Relaxed structures: amorphous Si65Y35 oxynitride with 27% N

A learned potential made each cell by melting and quenching, and set its density. DFT then relaxed only the atoms.

A cell of the glass (N13O37Si20Y11), relaxed in r2SCAN:
81
Lattice="10.2036 0 0 0 10.2036 0 0 0 10.2036" pbc="T T T"
Y 9.866 5.34 0.127
O 6.185 6.535 0.123
O 9.242 0.524 0.213
Si 6.906 8.057 0.334
O 8.499 7.779 0.654
Si 6.315 5.031 0.803
Si 4.094 1.259 0.851
N 3.529 2.932 1.005
O 7.847 4.58 0.96
O 1.501 4.893 1.124
O 2.791 0.341 1.19
O 1.6 8.38 1.419
O 6.256 8.598 1.734
Si 2.134 3.572 1.768
Y 9.072 2.383 1.913
N 5.143 0.974 2.15
O 5.382 4.878 2.098
Y 9.514 9.11 2.196
O 1.003 2.562 2.317
Si 2.468 9.439 2.317
Si 5.403 9.616 2.683
O 3.912 8.754 2.817
N 8.523 0.583 3.059
O 2.835 4.066 3.194
Y 3.806 6.185 3.243
Y 4.83 2.969 3.303
O 9.212 3.796 3.62
N 1.412 9.775 3.6
O 9.237 7.498 3.711
O 6.953 2.49 4.133
O 1.992 6.317 4.243
N 6.156 9.716 4.215
Si 7.476 0.701 4.346
Y 0.995 4.229 4.531
Si 8.015 3.696 4.72
O 4.711 4.688 4.749
N 7.321 5.283 4.667
Si 8.471 6.574 4.842
O 5.306 7.113 4.813
Si 1.526 0.675 4.868
O 2.916 1.595 4.954
O 0.33 1.749 5.231
Y 0.903 7.84 5.166
Si 5.818 5.614 5.425
Si 6.144 8.47 5.382
N 9.813 5.841 5.609
O 7.581 7.714 5.676
N 7.956 0.549 5.955
O 1.476 9.876 6.211
Si 9.186 1.633 6.329
N 8.571 3.24 6.26
O 2.571 3.775 6.301
Si 3.344 2.281 6.44
O 4.914 2.235 6.643
O 5.352 8.891 6.719
O 5.974 5.562 7.039
O 3.267 6.307 7.157
O 0 7.683 7.22
Si 9.982 6.066 7.269
Si 2.604 4.925 7.531
O 2.509 1.504 7.588
Si 1.369 0.36 7.785
N 9.98 1.092 7.809
Y 6.09 0.54 7.898
O 1.008 5.128 7.868
Y 7.362 4.049 7.998
O 8.783 5.694 8.322
Y 4.935 7.302 8.305
O 7.655 1.943 8.714
O 3.337 4.089 8.713
Y 9.289 8.762 8.89
N 1.391 9.507 9.016
N 6.751 8.856 9.091
Si 9.192 1.664 9.24
N 4.694 1.534 9.485
Si 4.277 3.173 9.664
O 0.599 7.183 9.723
O 5.675 4.112 9.755
O 3.388 7.68 9.766
O 9.672 3.068 9.892
Si 1.877 8.183 9.916

A cell of the glass (N13O35Si19Y11), relaxed in r2SCAN:
78
Lattice="10.0804 0 0 0 10.0804 0 0 0 10.0804" pbc="T T T"
N 1.009 3.089 0.02
O 0.289 0.371 0.069
O 8.547 2.253 0.166
Si 4.404 6.479 0.194
O 1.157 7.891 0.18
N 6.627 9.548 0.386
Si 0.003 1.889 0.53
O 3.879 9.258 0.815
O 2.999 5.991 0.868
O 8.977 5.901 1.088
O 4.185 3.338 1.167
Si 5.744 2.952 1.341
Si 5.505 8.848 1.349
N 5.508 7.114 1.351
O 6.645 4.323 1.479
O 0.048 1.919 2.198
O 0.89 5.002 2.318
Y 2.147 7.863 2.26
O 6.175 1.991 2.621
Y 2.932 4.299 2.599
Si 9.591 5.817 2.606
O 1.436 9.848 2.656
O 0.032 7.309 3.014
O 5.447 9.442 2.951
Si 1.223 1.23 3.238
O 2.562 2.139 3.333
Y 6.31 5.789 3.25
Y 8.257 1.861 3.406
O 8.172 9.736 3.435
O 3.402 6.33 3.638
O 8.502 5.219 3.675
O 4.897 3.927 3.831
Si 6.734 9.279 4.021
Y 4.451 1.371 4.331
O 6.645 7.749 4.508
O 2.092 8.307 4.575
Y 10.029 8.79 4.568
N 0.313 1.135 4.651
Si 2.924 7.017 5.063
N 6.415 0.229 5.367
Si 5.115 4.081 5.434
O 6.327 5.15 5.562
N 8.415 2.462 5.769
O 0.671 3.81 5.78
O 1.82 6.061 5.807
Si 0.081 2.213 5.925
O 5.72 2.594 6.022
O 4.131 7.363 6.039
O 3.272 0.702 6.064
O 9.097 7.401 6.069
N 3.665 4.07 6.21
Si 7.05 1.548 6.333
Y 8.436 4.858 6.301
Si 2.085 4.605 6.46
Y 5.818 8.303 6.676
Si 2.423 0.849 7.402
N 0.921 1.759 7.369
Si 8.944 7.496 7.672
N 7.24 1.137 7.985
O 7.334 7.441 8.022
N 1.95 4.485 8.133
N 7.474 4.045 8.242
O 9.722 8.793 8.237
O 9.438 6.087 8.327
Y 4.591 3.582 8.41
O 4.905 9.911 8.427
O 3.054 1.996 8.489
N 2.261 9.567 8.477
Si 1.598 2.896 8.571
Si 7.507 2.581 9.007
O 4.046 7.533 9.036
Si 3.697 9.096 9.242
Si 6.206 0.522 9.296
Si 0.797 9.159 9.327
O 5.15 5.363 9.386
Y 7.344 5.765 9.744
N 5.997 2.195 9.845
Y 0.892 5.515 9.949

A cell of the glass (N14O36Si21Y10), relaxed in r2SCAN:
81
Lattice="10.1953 0 0 0 10.1953 0 0 0 10.1953" pbc="T T T"
O 9.13 7.379 0.127
O 10.192 4.825 0.324
Si 1.391 1.059 0.476
O 4.857 9.702 0.528
O 2.701 2.004 0.641
O 1.612 9.596 0.67
N 8.763 10.136 0.834
Si 1.741 7.996 0.925
Y 7.538 3.528 0.994
Si 9.637 6.155 1.105
O 3.54 4.571 1.206
O 6.099 6.419 1.41
Y 1.402 3.796 1.628
O 3.228 7.928 1.62
N 0.49 1.655 1.833
Y 4.436 2.357 1.907
N 0.769 6.982 1.938
Si 4.22 9.209 1.906
O 6.477 1.577 2.036
N 8.536 5.436 2.146
Si 9.52 0.489 2.351
O 3.711 0.317 2.659
Si 7.046 5.859 2.711
O 6.28 4.353 2.848
Y 4.184 6.115 2.894
O 5.057 8.327 2.96
O 0.175 9.639 3.238
Si 6.937 1.137 3.528
N 1.937 5.084 3.533
N 8.601 1.401 3.602
Si 1.144 6.59 3.638
O 2.936 2.737 3.718
Y 1.85 0.695 3.81
N 6.557 6.688 4.087
O 6.7 9.781 4.122
O 2.331 7.603 4.183
Si 6.019 8.27 4.296
O 6.025 2.001 4.586
Si 2.827 4.114 4.616
O 4.314 4.79 4.73
O 10.133 6.485 4.725
Si 9.209 1.551 5.25
O 0.636 1.743 5.346
Y 6.501 4.16 5.31
O 5.104 8.519 5.628
O 3.127 0.282 5.665
O 8.488 2.802 5.959
O 8.898 0.151 6.061
Y 5.271 0.574 6.135
Y 2.843 8.384 6.096
O 2.35 3.972 6.212
Si 9.526 6.231 6.243
O 8.09 5.439 6.295
O 9.23 7.748 6.763
O 1.038 9.461 6.99
Si 9.599 9.281 7.095
Y 1.898 1.473 7.218
N 0.299 5.291 7.316
O 6.275 3.177 7.39
O 2.857 6.467 7.393
O 3.985 1.996 7.547
Si 1.936 5.017 7.458
Y 8.538 3.992 7.942
N 5.881 0.566 8.42
Si 5.369 2.242 8.438
O 4.169 8.523 8.448
N 8.904 9.654 8.608
O 2.667 4.361 8.822
Si 3.479 7.078 8.836
N 0.631 1.364 9.192
Si 5.485 9.37 9.234
N 4.685 6.036 9.408
Si 9.206 0.89 9.542
O 8.338 2.298 9.504
O 7.319 5.247 9.567
N 6.704 8.143 9.574
O 2.101 7.274 9.686
Si 4.048 4.444 9.811
N 5.16 3.149 9.903
Si 6.303 6.469 9.946
Si 8.338 8.754 9.95

A cell of the glass (N13O35Si19Y11), relaxed in r2SCAN:
78
Lattice="10.0804 0 0 0 10.0804 0 0 0 10.0804" pbc="T T T"
Y 3.383 4.666 0.009
O 1.207 1.2 0.09
O 8.279 5.146 0.05
O 7.731 8.53 0.235
N 1.879 8.512 0.257
Y 3.512 0.728 0.468
N 0.988 5.718 0.623
Y 6.476 2.824 0.741
Y 6.783 6.558 0.663
O 7.629 0.978 1.011
O 2.584 2.991 0.995
O 9.9 3.293 0.951
O 5.306 9.406 0.957
Si 6.927 9.605 1.137
Si 1.135 2.367 1.264
O 5.456 4.692 1.332
Si 1.466 8.8 1.882
O 0.006 9.573 1.879
O 4.856 1.935 2.001
N 3.236 5.829 1.981
Si 1.569 5.894 2.361
N 2.775 9.797 2.505
Si 4.649 5.329 2.67
O 7.054 9.301 2.749
O 1.263 7.46 2.777
N 1.145 2.007 2.998
N 5.745 6.649 3.058
Y 8.744 0.716 3.174
Y 4.978 8.948 3.227
N 0.912 4.906 3.517
Si 4.973 2.413 3.587
Si 2.287 0.869 3.657
O 9.073 2.849 3.938
N 6.58 2.094 4.005
Si 0.583 3.393 4.027
N 4.585 4.135 3.966
O 3.72 1.482 4.239
O 7.402 4.697 4.308
Si 6.769 6.171 4.332
O 7.991 7.21 4.543
O 1.457 0.1 4.846
Si 7.666 3.134 4.789
N 8.828 10.073 5.353
O 5.778 9.426 5.52
O 0.98 3.268 5.641
Si 4.556 4.804 5.571
O 5.788 6.085 5.707
O 0.264 7.908 5.789
O 3.269 5.77 5.912
Si 8.841 7.272 5.942
Si 0.327 9.577 5.866
Si 7.426 9.619 6.174
N 8.032 3.003 6.429
O 9.031 5.811 6.549
Y 1.185 5.314 6.703
N 5.079 3.964 6.921
O 7.815 8.169 6.884
Si 5.143 0.149 6.957
O 4.094 1.384 6.97
O 0.814 10.037 7.332
N 6.736 0.59 7.353
Y 4.386 7 7.539
Y 0.763 2.184 7.616
Y 7.267 4.823 7.632
Si 7.721 1.946 7.706
Si 4.164 2.835 7.755
O 4.454 9.084 7.828
O 2.639 3.412 7.968
O 9.018 1.307 8.435
O 0.136 4.245 8.531
O 2.54 6.347 8.6
O 0.088 7.423 8.72
O 7.118 2.992 8.808
O 5.721 6.111 8.944
O 4.607 2.513 9.333
Y 9.822 9.507 9.519
Si 1.383 7.072 9.605
Si 9.851 4.654 10.076

A cell of the glass (N13O37Si20Y11), relaxed in r2SCAN:
81
Lattice="10.2036 0 0 0 10.2036 0 0 0 10.2036" pbc="T T T"
O 1.23 2.042 0.118
N 5.049 7.761 0.221
N 5.795 0.337 0.51
O 5.966 3.826 0.617
N 1.227 4.547 0.583
O 0.217 9.558 0.562
Si 2.342 3.121 0.736
Si 3.452 7.031 0.723
O 8.543 4.706 0.838
O 7.846 7.979 0.86
O 2.584 8.368 1.092
Si 6.338 7.59 1.323
Y 9.614 1.314 1.464
Si 7.071 4.607 1.513
Si 10.039 4.577 1.603
Si 1.354 9.174 1.681
O 6.386 6.061 1.793
O 3.421 6.128 2.079
Si 5.984 0.179 2.201
N 3.08 2.873 2.22
O 1.803 0.424 2.259
O 7.576 0.529 2.461
O 9.842 3.198 2.461
O 6.144 8.664 2.584
O 0.464 8.327 2.738
O 10.046 5.709 2.759
Si 3.1 1.33 2.908
O 7.011 4.004 2.997
N 4.602 0.519 3.082
Y 8.537 8.652 3.154
Y 4.793 4.542 3.618
Y 1.672 6.61 3.85
O 5.062 6.772 4.243
Y 8.877 4.449 4.349
O 2.526 8.537 4.281
O 9.385 0.168 4.383
O 2.458 1.344 4.467
N 7.927 7.071 4.644
Y 4.491 9.015 4.768
O 4.511 2.984 5.077
O 0.835 4.495 5.069
Si 6.361 6.68 5.222
O 8.087 2.524 5.374
O 0.261 7.499 5.432
O 6.333 5.059 5.522
Y 1.06 9.616 5.504
Si 8.535 0.962 5.571
Si 3.486 1.908 5.662
O 7.205 0.015 5.916
O 3.064 5.415 5.892
Si 8.982 7.121 6.036
Si 1.885 4.37 6.279
N 4.052 0.536 6.422
N 5.921 7.774 6.495
O 2.357 2.792 6.578
N 8.824 5.509 6.632
O 9.611 0.968 6.77
O 3.112 8.319 6.896
Y 7.08 3.727 7.046
Si 7.048 8.953 7.021
N 8.603 8.284 7.225
Y 4.142 6.489 7.502
Si 3.193 9.818 7.528
O 1.645 0.122 7.636
N 1.196 4.629 7.865
Si 9.694 5.015 7.953
Y 0.65 2.055 8.175
O 5.362 4.596 8.308
O 8.994 3.601 8.356
N 6.563 9.599 8.572
O 6.131 2.24 8.803
O 3.787 9.722 9.035
O 10.084 6.238 9.128
Si 1.461 5.517 9.388
Y 9.09 8.497 9.378
Si 6.862 0.877 9.474
Si 5.148 3.48 9.461
N 2.865 6.397 9.452
Si 5.191 9.313 9.672
O 8.435 1.028 9.785
O 3.571 3.216 9.755

A cell of the glass (N14O36Si21Y10), relaxed in r2SCAN:
81
Lattice="10.1953 0 0 0 10.1953 0 0 0 10.1953" pbc="T T T"
O 1.671 7.898 0.13
O 8.45 3.285 0.161
Y 9.494 1.052 0.391
O 1.413 0.321 0.515
Y 9.623 6.916 0.558
N 6.074 8.242 1.022
O 3.837 6.81 1.089
Si 1.952 9.183 1.222
Si 7.561 8.932 1.269
O 2.018 4.668 1.559
O 3.515 9.271 1.579
O 7.596 0.391 1.791
Si 8.603 3.672 1.793
Y 3.308 2.63 1.911
Si 4.66 8.084 1.857
O 5.114 1.46 1.958
O 8.907 5.234 2.064
O 9.757 2.583 2.174
O 8.487 7.978 2.234
O 4.643 4.463 2.283
Si 6.59 1.489 2.523
N 7.143 3.144 2.522
O 1.093 8.545 2.463
Si 5.904 4.124 3.243
Y 3.038 5.799 3.178
O 2.253 1.446 3.419
O 4.584 7.529 3.353
O 9.938 0.207 3.822
Y 8.433 6.434 3.972
Si 0.692 9.087 4.007
O 6.433 5.385 4.075
O 6.713 1.069 4.168
Y 0.205 2.378 4.32
O 5.095 3.126 4.266
O 2.322 4.023 4.403
Si 2.739 0.799 4.856
O 7.152 7.942 4.908
N 9.984 7.95 4.866
N 2.116 9.403 4.892
O 4.354 0.739 5.003
O 9.38 4.41 4.974
Si 5.53 1.819 5.095
O 2.927 6.708 5.175
Y 8.287 9.728 5.223
Y 5.378 7.01 5.485
O 9.095 1.611 6.028
Si 2.387 3.566 5.959
Si 2.655 8.118 5.953
N 2.088 1.863 6.053
Si 9.744 4.656 6.538
N 5.944 2.403 6.607
Si 10.055 7.781 6.592
N 4.132 8.554 6.574
O 1.116 4.229 6.754
O 3.671 3.882 6.913
O 9.506 6.237 6.877
O 1.437 7.9 7.065
O 5.731 5.389 7.346
N 9.063 8.965 7.251
Si 5.249 3.842 7.363
Si 8.908 1.964 7.591
N 8.823 3.723 7.706
Si 4.813 9.104 7.983
N 6.434 8.558 8.114
Si 5.913 1.592 8.179
N 7.586 0.992 8.343
N 4.583 0.541 8.418
Y 2.299 1.438 8.374
Si 7.924 9.361 8.432
O 0.006 1.527 8.55
O 5.506 3.106 8.843
O 4.051 7.968 9.067
Si 8.957 4.448 9.256
O 2.793 5.587 9.324
Y 6.107 6.717 9.277
O 8.031 5.79 9.552
N 0.259 5.005 9.724
O 2.372 2.991 9.886
Si 3.022 7.061 9.884
N 8.545 9.038 10.046
Si 1.785 4.514 10.138
